Relaxed structures: Fm-3m YSb(100) on Fm-3m SrS(100)

1 cell of YSb(100) on 1 of SrS(100), with [01-1] along [011]; the film is strained by −2.7% and −2.7% in the plane and +0.7% along its normal. The learned potential PET-MAD placed the film on the substrate, for up to three pairs of terminations. DFT then relaxed up to 6 Å on each side of the interface, with the rest of the substrate held and the rest of the film rigid, and the same atoms of each slab alone.

The interface (6 S, 4 Sb, 6 Sr and 4 Y atoms), relaxed in r2SCAN+rVV10:
20
Lattice="4.2603 0 0 0 4.2603 0 0 0 40.96" pbc="T T F"
S 0.004 0.003 6.699
Sr 2.134 2.133 6.745
Sr 0.005 0.004 9.687
S 2.133 2.134 9.703
S 0 0 12.709
Sr 2.13 2.13 12.709
Sr 0 0 15.722
S 2.13 2.13 15.722
Sr 2.131 2.127 18.74
S 0.001 4.258 18.71
Sr 0.003 4.255 21.685
S 2.133 2.124 21.79
Y 2.134 2.123 24.738
Sb 0.004 4.253 24.861
Sb 2.135 2.121 27.932
Y 0.005 4.251 27.942
Sb 0.006 4.251 31.019
Y 2.137 2.12 31.107
Y 0.003 4.253 34.022
Sb 2.134 2.122 34.313

The strained slab of Fm-3m YSb(100) alone (4 Sb and 4 Y atoms), relaxed in r2SCAN+rVV10:
8
Lattice="4.2603 0 0 0 4.2603 0 0 0 23.04" pbc="T T F"
Sb 0.014 4.243 6.713
Y 2.144 2.113 6.968
Y 0.014 4.243 9.902
Sb 2.145 2.112 10.003
Sb 0.015 4.241 13.025
Y 2.146 2.11 13.113
Y 0.013 4.243 16.028
Sb 2.143 2.112 16.319
